Relaxed structures from a DFT study of these cases:
- an O vacancy with added 2 F near the interface of orthorhombic Hf0.5Zr0.5O2(100) on amorphous SiO2
- an O vacancy near the interface of orthorhombic Hf0.5Zr0.5O2(100) on amorphous SiO2

They can include metastable forms and reference structures, such as a clean host or a free molecule. Learned potentials proposed many of the starting structures, and made any amorphous part.

A periodic cell (F2Hf25O173Si37Zr25), relaxed in r2SCAN:
262
Lattice="11.3069 0 0 0.0483 11.343 0 0 0 25.8547" pbc="T T T"
O 9.687 7.995 0.003
O 11.183 10.275 0.029
O 6.728 1.074 0.16
O 2.877 6.01 0.164
O 4.949 7.65 0.223
O 7.266 8.844 0.248
O 9.305 1.891 0.288
O 0.347 6.786 0.31
O 4.874 4.119 0.402
O 2.443 10.918 0.369
Zr 9.113 4.129 0.949
Zr 2.419 1.847 0.958
Hf 1.093 4.981 0.951
Hf 3.558 9.298 1.048
Zr 11.297 8.612 1.187
Zr 4.646 5.842 1.3
Zr 6.832 10.697 1.271
Hf 10.465 0.617 1.436
Hf 5.909 2.784 1.362
Hf 8.231 7.404 1.397
O 8.799 10.746 1.736
O 4.25 1.602 1.778
O 10.919 3.691 1.827
O 6.599 6.198 1.852
O 1.867 8.446 1.87
O 7.69 3.327 2.43
O 2.027 3.417 2.449
O 5.316 10.091 2.398
O 0.939 1.097 2.462
O 8.9 5.615 2.58
O 4.165 7.918 2.649
O 9.913 7.934 2.555
O 6.484 1.027 2.741
O 3.207 5.588 2.668
O 11.043 10.242 2.679
O 0.702 6.132 2.928
O 5.288 4.037 3.004
O 7.483 8.683 2.959
O 3.012 10.732 3.03
O 9.79 1.625 3.107
Zr 4.598 0.52 3.624
Zr 0.264 2.861 3.622
Zr 2.428 7.335 3.618
Zr 7.062 5.127 3.653
Zr 9.274 9.706 3.719
Hf 7.95 1.824 4.018
Hf 3.43 4.086 4.031
Hf 10.309 6.313 4.014
Hf 5.648 8.602 3.958
Hf 1.26 10.895 3.982
O 3.496 1.996 4.464
O 10.338 4.251 4.515
O 5.819 6.542 4.463
O 1.244 8.802 4.485
O 8.091 11.109 4.52
O 0.512 1.294 5.041
O 5.067 10.349 5.033
O 7.297 3.569 5.062
O 2.751 5.824 5.132
O 9.57 8.101 5.052
O 8.471 5.843 5.217
O 6.178 1.308 5.329
O 1.684 3.56 5.253
O 3.94 8.097 5.252
O 10.715 10.391 5.257
O 9.171 2.028 5.743
O 4.692 4.266 5.716
O 0.185 6.526 5.715
O 6.959 8.821 5.672
O 2.473 11.094 5.721
Zr 2.309 1.809 6.312
Zr 9.115 4.098 6.299
Zr 4.571 6.365 6.284
Zr 0.087 8.642 6.262
Zr 6.861 10.902 6.288
Hf 10.379 0.648 6.601
Hf 8.121 7.445 6.595
Hf 3.654 9.695 6.619
Hf 5.867 2.895 6.659
Hf 1.359 5.138 6.676
O 6.435 6.244 7.104
O 1.935 8.571 7.118
O 4.144 1.767 7.199
O 10.947 3.982 7.18
O 8.692 10.841 7.169
O 0.829 1.139 7.629
O 9.891 7.987 7.636
O 7.636 3.451 7.727
O 3.156 5.647 7.703
O 5.409 10.255 7.668
O 8.789 5.714 7.84
O 11.064 10.226 7.805
O 4.27 7.987 7.854
O 6.56 1.159 7.957
O 1.97 3.399 7.99
O 0.759 6.309 8.326
O 7.515 8.586 8.345
O 9.769 1.749 8.366
O 5.255 3.957 8.426
O 3.076 10.838 8.38
Zr 6.944 5.254 8.914
Zr 2.501 7.456 8.885
Zr 9.262 9.754 8.87
Zr 4.794 0.646 8.964
Zr 0.123 2.884 9.001
Hf 10.216 6.473 9.177
Hf 1.222 10.854 9.16
Hf 7.94 1.962 9.341
Hf 3.434 4.08 9.338
Hf 5.688 8.72 9.309
O 1.216 8.796 9.649
O 5.647 6.594 9.661
O 10.366 4.46 9.824
O 3.583 1.985 10.024
O 8.313 11.311 10.021
O 0.68 1.245 10.18
O 9.61 8.181 10.232
O 2.727 5.84 10.256
O 10.722 10.419 10.333
O 5.158 10.514 10.297
O 7.334 3.715 10.42
O 8.406 6.032 10.401
O 6.221 1.483 10.608
O 3.859 8.219 10.558
O 1.627 3.562 10.677
O 9.402 2.292 10.917
O 0.043 6.611 10.998
O 6.788 8.811 10.987
O 4.671 4.31 11.052
O 2.28 10.854 11.111
Zr 0.115 8.728 11.449
Zr 2.266 1.584 11.471
Zr 9.038 4.337 11.461
Zr 4.48 6.418 11.456
Hf 9.753 0.404 11.646
Hf 1.232 5.303 11.816
Zr 6.747 10.972 11.77
Hf 8.252 7.655 11.887
F 8.628 9.822 11.986
Hf 5.917 3.051 12.112
O 6.401 6.356 12.174
O 1.796 8.302 12.337
Hf 3.36 9.514 12.303
O 10.857 3.992 12.504
O 8.169 0.676 12.666
F 0.195 1.556 12.718
O 2.973 5.848 12.823
O 8.786 5.831 12.985
O 10.044 8.097 12.969
O 10.859 10.451 12.975
O 3.299 0.889 13.065
O 5.839 1.294 13.099
O 5.163 10.365 13.137
O 7.485 3.797 13.223
O 4.624 7.72 13.208
O 1.884 3.233 13.31
Si 0.279 3.024 13.514
O 4.499 3.439 13.552
Si 6.112 7.204 13.595
O 7.293 8.26 13.61
Si 4.662 0.452 13.831
O 0.784 5.77 13.796
Si 10.363 9.302 14.034
Si 7.836 5.147 14.137
O 2.793 9.849 14.221
Si 2.258 6.117 14.326
Si 3.173 3.506 14.414
O 6.495 5.978 14.633
O 11.006 2.663 14.908
O 0.35 8.846 14.861
O 9.206 9.606 15.129
O 2.896 4.892 15.18
O 2.497 7.427 15.212
Si 1.925 8.948 15.215
O 4.707 0.629 15.457
O 2.853 2.358 15.514
O 8.735 4.97 15.468
O 0.394 0.283 15.987
Si 11.07 1.736 16.244
Si 4.085 1.811 16.405
O 9.541 7.351 16.438
O 5.063 3.119 16.542
O 9.524 1.529 16.649
Si 9.229 8.941 16.623
Si 9.425 5.764 16.714
O 1.843 9.55 16.742
O 10.819 5.004 17.056
Si 0.578 10.475 17.156
O 0.555 2.626 17.333
O 7.506 3.06 17.324
O 7.807 9.14 17.428
O 10.474 9.671 17.391
Si 6.042 3.564 17.753
O 3.655 1.397 17.915
Si 8.699 2.155 17.887
Si 11.09 3.809 18.133
O 6.093 5.143 18.139
O 8.631 5.565 18.092
O 0.868 11.329 18.506
O 8.061 0.94 18.721
O 9.739 3.094 18.717
Si 7.092 8.904 18.895
Si 7.337 5.796 18.994
O 5.565 2.74 19.059
O 5.48 9.066 19.188
O 0.677 4.33 19.344
O 7.309 7.365 19.292
Si 4.256 1.846 19.372
O 1.295 6.905 19.692
O 7.821 9.928 19.913
Si 8.451 0.043 20.003
Si 0.325 10.952 19.982
O 0.565 9.374 20.084
O 10.078 11.254 20.101
O 4.725 0.532 20.161
O 3.299 2.657 20.416
O 7.478 5.042 20.41
Si 1.173 5.44 20.376
O 3.1 8.738 20.417
Si 1.567 8.239 20.579
Si 4.708 8.794 20.614
O 2.638 5.1 20.934
O 1.004 0.449 21.135
O 5.086 4.366 21.206
O 7.973 0.835 21.301
O 5.206 7.436 21.349
Si 3.577 3.911 21.444
Si 4.698 0.154 21.741
Si 6.594 4.606 21.688
O 0.186 5.529 21.662
O 5.09 9.93 21.713
O 1.095 7.94 22.105
O 7.227 3.24 22.25
O 3.266 0.399 22.386
Si 7.238 1.648 22.448
Si 1.697 0.657 22.565
O 5.743 1.055 22.583
O 6.521 5.76 22.827
Si 0.465 6.622 22.834
Si 5.48 7.006 22.892
O 3.39 3.678 23.042
O 1.408 2.141 23.148
O 4.104 6.659 23.652
O 10.411 6.78 23.682
O 6.185 8.206 23.747
O 1.217 10.93 23.672
O 8.101 1.402 23.798
O 1.625 6.195 23.858
Si 2.516 2.855 24.138
Si 2.838 6.936 24.661
O 3.311 1.732 24.968
O 2.672 8.47 25.145
Si 5.886 8.675 25.247
Si 7.927 1.912 25.294
Si 10.195 6.451 25.271
Si 1.135 11.107 25.261
O 1.875 3.589 25.491
O 10.688 4.802 25.523
O 7.435 3.415 25.644
O 5.212 10.103 25.621
O 0.591 1.233 25.786
O 8.643 5.906 25.812

A periodic cell (F2Hf25O173Si37Zr25, charge +2), relaxed in r2SCAN:
262
Lattice="11.3069 0 0 0.0483 11.343 0 0 0 25.8547" pbc="T T T"
O 9.672 7.976 0
O 11.178 10.264 0.037
O 6.723 1.049 0.161
O 2.86 5.994 0.165
O 4.936 7.634 0.21
O 7.252 8.819 0.247
O 9.296 1.866 0.3
O 0.322 6.755 0.322
O 4.857 4.084 0.416
O 2.439 10.901 0.377
Zr 2.425 1.825 0.938
Zr 9.106 4.1 0.934
Hf 1.078 4.946 0.915
Hf 3.544 9.26 1.014
Zr 11.283 8.589 1.175
Zr 4.635 5.824 1.274
Zr 6.822 10.671 1.259
Hf 10.461 0.59 1.432
Hf 5.91 2.752 1.357
Hf 8.222 7.38 1.386
O 8.792 10.716 1.748
O 4.248 1.57 1.788
O 10.91 3.672 1.833
O 6.586 6.173 1.856
O 1.851 8.431 1.881
O 7.688 3.301 2.434
O 2.027 3.396 2.445
O 5.31 10.077 2.403
O 0.929 1.073 2.479
O 8.892 5.588 2.583
O 4.16 7.9 2.636
O 9.905 7.907 2.553
O 6.492 0.999 2.747
O 3.223 5.573 2.674
O 11.034 10.214 2.694
O 0.705 6.108 2.946
O 5.288 3.989 3.025
O 7.477 8.657 2.965
O 9.787 1.596 3.123
O 3 10.713 3.07
Zr 4.591 0.496 3.61
Zr 0.262 2.832 3.604
Zr 7.053 5.092 3.632
Zr 2.416 7.315 3.594
Zr 9.262 9.676 3.706
Hf 5.636 8.578 3.935
Hf 7.95 1.793 4.008
Hf 3.419 4.058 4.007
Hf 10.303 6.282 3.997
Hf 1.245 10.869 3.986
O 3.478 1.964 4.482
O 10.329 4.215 4.527
O 5.818 6.516 4.473
O 1.232 8.775 4.508
O 8.091 11.079 4.546
O 5.059 10.319 5.037
O 0.498 1.271 5.077
O 7.296 3.532 5.065
O 2.747 5.799 5.135
O 9.568 8.067 5.051
O 1.668 3.542 5.246
O 8.462 5.803 5.217
O 3.93 8.071 5.244
O 6.164 1.274 5.33
O 10.693 10.366 5.297
O 4.678 4.237 5.721
O 0.164 6.494 5.736
O 6.956 8.791 5.673
O 9.161 1.987 5.781
O 2.444 11.064 5.755
Zr 2.287 1.788 6.286
Zr 9.123 4.059 6.276
Zr 4.577 6.335 6.252
Zr 0.075 8.607 6.26
Zr 6.853 10.86 6.261
Hf 10.373 0.613 6.629
Hf 5.856 2.87 6.619
Hf 8.118 7.396 6.561
Hf 3.638 9.655 6.589
Hf 1.369 5.123 6.653
O 6.429 6.196 7.117
O 1.93 8.52 7.129
O 4.132 1.726 7.192
O 10.954 3.96 7.201
O 8.664 10.842 7.24
O 9.872 7.951 7.643
O 0.823 1.122 7.693
O 7.618 3.412 7.713
O 3.163 5.627 7.712
O 5.387 10.217 7.667
O 8.779 5.665 7.85
O 4.287 7.956 7.845
O 11.037 10.198 7.862
O 6.532 1.114 7.952
O 1.993 3.381 7.963
O 7.505 8.543 8.309
O 9.759 1.765 8.442
O 5.262 3.914 8.435
O 0.762 6.264 8.357
O 3.046 10.789 8.398
Zr 4.721 0.624 8.902
Zr 6.945 5.207 8.906
Zr 2.515 7.427 8.866
Zr 9.212 9.681 8.874
Zr 0.174 2.894 8.976
Hf 10.211 6.389 9.165
Hf 1.208 10.831 9.186
Hf 7.886 1.935 9.252
Hf 3.445 4.061 9.316
Hf 5.693 8.68 9.257
O 5.704 6.601 9.684
O 1.238 8.774 9.666
O 10.331 4.389 9.852
O 3.514 1.946 9.971
O 8.333 0.005 10.146
O 9.613 8.106 10.223
O 0.523 1.183 10.295
O 2.743 5.816 10.267
O 5.137 10.451 10.272
O 7.369 3.644 10.431
O 8.387 5.97 10.434
O 10.701 10.3 10.393
O 3.902 8.194 10.539
O 6.15 1.442 10.565
O 1.626 3.526 10.649
O 9.443 2.274 10.891
O 7.073 9.018 10.865
O 11.332 6.543 11.034
O 4.698 4.291 11.052
O 2.281 10.863 11.149
Zr 0.159 8.592 11.441
Zr 2.277 1.573 11.494
Zr 4.477 6.406 11.458
Hf 9.984 0.368 11.597
Zr 9.016 4.339 11.567
Zr 6.629 10.986 11.584
Hf 1.284 5.261 11.823
Hf 8.236 7.613 11.827
Hf 5.95 3.063 12.138
O 8.746 2.105 12.195
O 6.399 6.477 12.172
O 1.84 8.212 12.312
Hf 3.369 9.492 12.326
O 10.886 3.985 12.489
F 8.438 10.839 12.635
F 0.27 1.584 12.767
O 3.022 5.819 12.845
O 9.878 8.339 12.851
O 3.526 1.036 12.967
O 8.812 5.902 13.035
O 10.893 10.559 13.033
O 6.15 1.245 13.115
O 5.173 10.411 13.071
O 4.599 7.809 13.177
O 1.928 3.26 13.304
O 7.348 4.003 13.266
O 7.277 8.435 13.468
Si 0.316 3.071 13.553
O 4.569 3.412 13.587
Si 6.108 7.373 13.573
Si 4.837 0.522 13.799
O 0.818 5.727 13.796
Si 10.322 9.391 14.04
Si 7.798 5.295 14.198
O 2.719 9.882 14.167
Si 2.287 6.098 14.341
Si 3.222 3.498 14.43
O 6.509 6.214 14.662
O 0.318 8.775 14.738
O 11.03 2.699 14.931
O 2.938 4.884 15.195
O 2.505 7.443 15.169
Si 1.876 8.942 15.168
O 9.197 9.64 15.164
O 4.81 0.68 15.413
O 2.887 2.325 15.491
O 8.677 5.035 15.513
O 0.382 0.289 15.991
Si 11.064 1.746 16.261
Si 4.132 1.819 16.4
O 9.552 7.371 16.447
O 5.059 3.161 16.54
O 9.51 1.546 16.628
Si 9.223 8.954 16.66
O 1.794 9.532 16.683
Si 9.422 5.79 16.76
O 10.804 4.992 17.047
Si 0.577 10.486 17.167
O 7.502 3.085 17.299
O 0.552 2.62 17.352
O 10.478 9.684 17.4
O 7.801 9.137 17.452
Si 6.048 3.595 17.757
O 3.706 1.368 17.892
Si 8.678 2.165 17.873
Si 11.075 3.807 18.142
O 6.114 5.17 18.147
O 8.654 5.601 18.147
O 0.919 11.302 18.517
O 8.025 0.948 18.691
O 9.721 3.091 18.711
Si 7.078 8.912 18.925
O 5.572 2.754 19.048
Si 7.342 5.814 19.034
O 5.462 9.06 19.189
O 0.663 4.327 19.346
O 7.312 7.382 19.342
Si 4.277 1.84 19.363
O 1.27 6.899 19.694
O 7.796 9.958 19.925
Si 8.44 0.068 19.981
Si 0.313 10.941 19.98
O 10.071 11.281 20.019
O 0.517 9.361 20.105
O 4.753 0.536 20.16
O 3.297 2.65 20.385
O 7.475 5.033 20.433
Si 1.16 5.434 20.378
O 3.067 8.742 20.399
Si 1.539 8.232 20.581
Si 4.674 8.785 20.606
O 2.626 5.091 20.93
O 0.975 0.431 21.147
O 5.079 4.355 21.198
O 8.002 0.881 21.28
O 5.163 7.421 21.34
Si 3.569 3.898 21.423
Si 4.699 0.145 21.737
Si 6.58 4.596 21.704
O 0.171 5.513 21.663
O 5.053 9.914 21.711
O 1.094 7.921 22.116
O 7.203 3.237 22.29
O 3.264 0.42 22.368
Si 7.243 1.641 22.446
Si 1.692 0.641 22.56
O 5.762 1.015 22.588
O 6.492 5.755 22.836
Si 0.447 6.605 22.829
Si 5.452 6.998 22.878
O 3.382 3.656 23.024
O 1.391 2.117 23.159
O 4.079 6.654 23.652
O 10.393 6.765 23.681
O 6.163 8.2 23.731
O 1.233 10.906 23.676
O 8.109 1.378 23.796
O 1.593 6.168 23.872
Si 2.513 2.836 24.119
Si 2.812 6.913 24.651
O 3.312 1.72 24.967
O 2.639 8.445 25.155
Si 5.877 8.658 25.23
Si 7.924 1.884 25.287
Si 10.178 6.428 25.261
Si 1.134 11.089 25.259
O 1.871 3.567 25.48
O 10.672 4.772 25.512
O 7.427 3.387 25.65
O 5.202 10.083 25.623
O 0.59 1.213 25.797
O 8.631 5.883 25.816

A periodic cell (F2Hf25O173Si37Zr25, charge +1, net moment 1 μB), relaxed in r2SCAN:
262
Lattice="11.3069 0 0 0.0483 11.343 0 0 0 25.8547" pbc="T T T"
O 11.178 10.255 0.023
O 6.721 1.053 0.152
O 2.859 5.992 0.167
O 4.929 7.637 0.224
O 9.298 1.869 0.29
O 0.327 6.754 0.312
O 7.251 8.818 0.251
O 4.863 4.096 0.402
O 2.438 10.902 0.367
Zr 2.417 1.823 0.941
Zr 9.105 4.102 0.938
Hf 1.079 4.95 0.928
Hf 3.546 9.277 1.046
Zr 11.291 8.587 1.171
Zr 4.634 5.824 1.287
Zr 6.825 10.677 1.258
Hf 10.462 0.588 1.423
Hf 5.904 2.76 1.351
Hf 8.225 7.381 1.39
O 8.793 10.714 1.735
O 4.247 1.575 1.774
O 10.91 3.674 1.825
O 6.586 6.178 1.853
O 1.854 8.426 1.881
O 7.683 3.304 2.426
O 2.022 3.396 2.444
O 5.318 10.066 2.398
O 0.934 1.07 2.453
O 9.912 7.907 2.549
O 8.891 5.591 2.584
O 6.483 0.999 2.735
O 3.214 5.566 2.673
O 4.158 7.896 2.652
O 11.039 10.213 2.677
O 0.703 6.107 2.937
O 5.285 4.003 3.011
O 7.484 8.649 2.968
O 3.011 10.704 3.024
O 9.787 1.601 3.096
Zr 4.594 0.499 3.61
Zr 0.26 2.834 3.603
Zr 7.053 5.101 3.641
Zr 2.419 7.305 3.611
Zr 9.27 9.673 3.706
Hf 5.645 8.572 3.946
Hf 7.948 1.802 3.999
Hf 3.42 4.06 4.021
Hf 10.306 6.285 4.006
Hf 1.26 10.862 3.967
O 3.484 1.971 4.459
O 10.339 4.226 4.518
O 5.819 6.514 4.475
O 1.248 8.774 4.502
O 8.101 11.085 4.528
O 0.51 1.262 5.024
O 5.067 10.32 5.023
O 7.291 3.543 5.059
O 2.746 5.798 5.142
O 9.569 8.068 5.055
O 8.467 5.811 5.225
O 6.171 1.284 5.318
O 1.67 3.539 5.256
O 3.941 8.068 5.258
O 10.709 10.348 5.261
O 9.175 2.01 5.715
O 4.685 4.245 5.718
O 0.174 6.499 5.73
O 6.959 8.791 5.674
O 2.474 11.07 5.713
Zr 2.288 1.79 6.295
Zr 9.125 4.069 6.282
Zr 4.574 6.335 6.277
Zr 0.082 8.606 6.263
Zr 6.857 10.87 6.259
Hf 10.375 0.617 6.566
Hf 5.871 2.885 6.63
Hf 8.124 7.41 6.588
Hf 3.65 9.666 6.593
Hf 1.359 5.116 6.686
O 6.433 6.217 7.128
O 1.933 8.559 7.134
O 4.145 1.748 7.179
O 10.94 3.973 7.205
O 8.669 10.826 7.204
O 0.811 1.113 7.598
O 7.635 3.424 7.718
O 3.153 5.638 7.717
O 9.878 7.978 7.658
O 5.402 10.225 7.654
O 11.047 10.206 7.826
O 6.56 1.123 7.935
O 8.787 5.689 7.865
O 4.275 7.968 7.864
O 1.97 3.382 7.996
O 9.741 1.723 8.275
O 0.752 6.304 8.348
O 7.516 8.57 8.33
O 5.265 3.936 8.428
O 3.071 10.836 8.363
Zr 4.755 0.652 8.887
Zr 6.958 5.213 8.928
Zr 2.495 7.449 8.887
Zr 9.256 9.733 8.866
Zr 0.078 2.866 9.012
Hf 1.23 10.851 9.142
Hf 10.208 6.447 9.21
Hf 7.941 1.929 9.272
Hf 3.429 4.072 9.329
Hf 5.703 8.678 9.267
O 5.709 6.614 9.69
O 1.204 8.803 9.663
O 10.404 4.481 9.887
O 3.606 1.988 9.987
O 0.785 1.248 10.119
O 5.109 10.46 10.247
O 8.321 11.327 10.177
O 2.743 5.84 10.262
O 9.593 8.195 10.256
O 7.402 3.616 10.42
O 8.402 5.962 10.441
O 10.707 10.48 10.38
O 6.167 1.44 10.558
O 9.684 2.23 10.589
O 3.882 8.206 10.563
O 1.677 3.565 10.698
O 7.008 8.986 10.92
O 0.04 6.651 11.03
O 4.727 4.319 11.052
O 2.277 10.845 11.148
Zr 0.132 8.743 11.449
Zr 2.318 1.595 11.457
Zr 4.476 6.416 11.467
Zr 9.059 4.212 11.562
Zr 6.559 10.964 11.583
Hf 9.77 0.454 11.682
Hf 1.242 5.314 11.81
Hf 8.241 7.576 11.845
Hf 5.942 3.055 12.136
O 6.395 6.461 12.188
O 1.786 8.271 12.344
Hf 3.333 9.507 12.347
O 8.769 2.158 12.424
O 10.924 3.986 12.486
F 0.284 1.553 12.651
F 8.325 10.854 12.713
O 2.997 5.836 12.832
O 9.883 8.302 12.876
O 3.483 0.968 12.993
O 8.81 5.839 13.024
O 10.816 10.548 13.021
O 6.096 1.231 13.102
O 5.163 10.38 13.1
O 4.595 7.792 13.201
O 1.924 3.212 13.323
O 7.285 3.987 13.295
Si 0.319 2.998 13.5
O 7.295 8.393 13.5
O 4.535 3.379 13.571
Si 6.105 7.353 13.589
Si 4.807 0.497 13.811
O 0.799 5.756 13.791
Si 10.298 9.377 14.049
Si 7.785 5.272 14.191
O 2.723 9.877 14.22
Si 2.27 6.098 14.333
Si 3.2 3.479 14.429
O 6.505 6.195 14.68
O 0.299 8.805 14.778
O 11.014 2.61 14.867
O 2.924 4.876 15.179
O 2.48 7.43 15.19
Si 1.864 8.934 15.195
O 9.172 9.632 15.176
O 4.808 0.668 15.428
O 2.888 2.324 15.519
O 8.662 5.017 15.519
O 0.372 0.256 15.99
Si 11.061 1.719 16.23
Si 4.137 1.81 16.408
O 9.532 7.36 16.458
O 9.51 1.532 16.62
O 5.072 3.146 16.555
Si 9.203 8.942 16.664
O 1.775 9.506 16.724
Si 9.409 5.776 16.754
O 10.8 4.987 17.036
Si 0.553 10.466 17.176
O 0.552 2.619 17.302
O 7.514 3.07 17.322
O 10.448 9.674 17.42
O 7.779 9.128 17.457
Si 6.059 3.578 17.77
O 3.715 1.359 17.906
Si 8.696 2.146 17.875
Si 11.087 3.796 18.117
O 6.119 5.153 18.164
O 8.661 5.582 18.156
O 0.87 11.317 18.514
O 8.058 0.92 18.692
O 9.746 3.069 18.707
Si 7.071 8.899 18.93
Si 7.35 5.8 19.042
O 5.587 2.738 19.065
O 5.457 9.046 19.201
O 0.677 4.317 19.322
O 7.312 7.369 19.345
Si 4.287 1.828 19.374
O 1.275 6.89 19.688
O 7.791 9.941 19.933
Si 8.438 0.049 19.996
Si 0.31 10.937 19.987
O 0.538 9.358 20.085
O 10.065 11.249 20.093
O 4.759 0.523 20.172
O 3.307 2.64 20.395
O 7.484 5.031 20.449
Si 1.164 5.421 20.366
O 3.073 8.725 20.418
Si 1.541 8.222 20.579
Si 4.679 8.774 20.622
O 2.63 5.081 20.92
O 0.994 0.43 21.137
O 5.082 4.356 21.203
O 7.971 0.876 21.274
Si 3.573 3.894 21.428
O 5.174 7.413 21.354
Si 4.701 0.136 21.749
Si 6.581 4.594 21.714
O 0.178 5.499 21.655
O 5.059 9.905 21.724
O 1.072 7.917 22.105
O 7.199 3.232 22.297
O 3.266 0.408 22.375
Si 7.235 1.636 22.454
Si 1.694 0.64 22.56
O 5.754 1.012 22.605
Si 0.446 6.595 22.826
O 6.494 5.748 22.851
Si 5.455 6.993 22.896
O 3.381 3.659 23.027
O 1.395 2.12 23.149
O 4.079 6.653 23.661
O 10.391 6.75 23.674
O 6.164 8.195 23.745
O 1.226 10.905 23.666
O 8.113 1.374 23.794
O 1.6 6.174 23.864
Si 2.511 2.836 24.123
Si 2.81 6.92 24.662
O 3.309 1.718 24.961
O 2.637 8.451 25.16
Si 5.871 8.658 25.245
Si 7.925 1.887 25.285
Si 10.178 6.424 25.261
Si 1.133 11.084 25.251
O 1.868 3.567 25.48
O 10.673 4.772 25.511
O 7.428 3.39 25.64
O 5.2 10.086 25.624
O 0.586 1.21 25.779
O 8.631 5.881 25.814
O 9.675 7.971 25.85
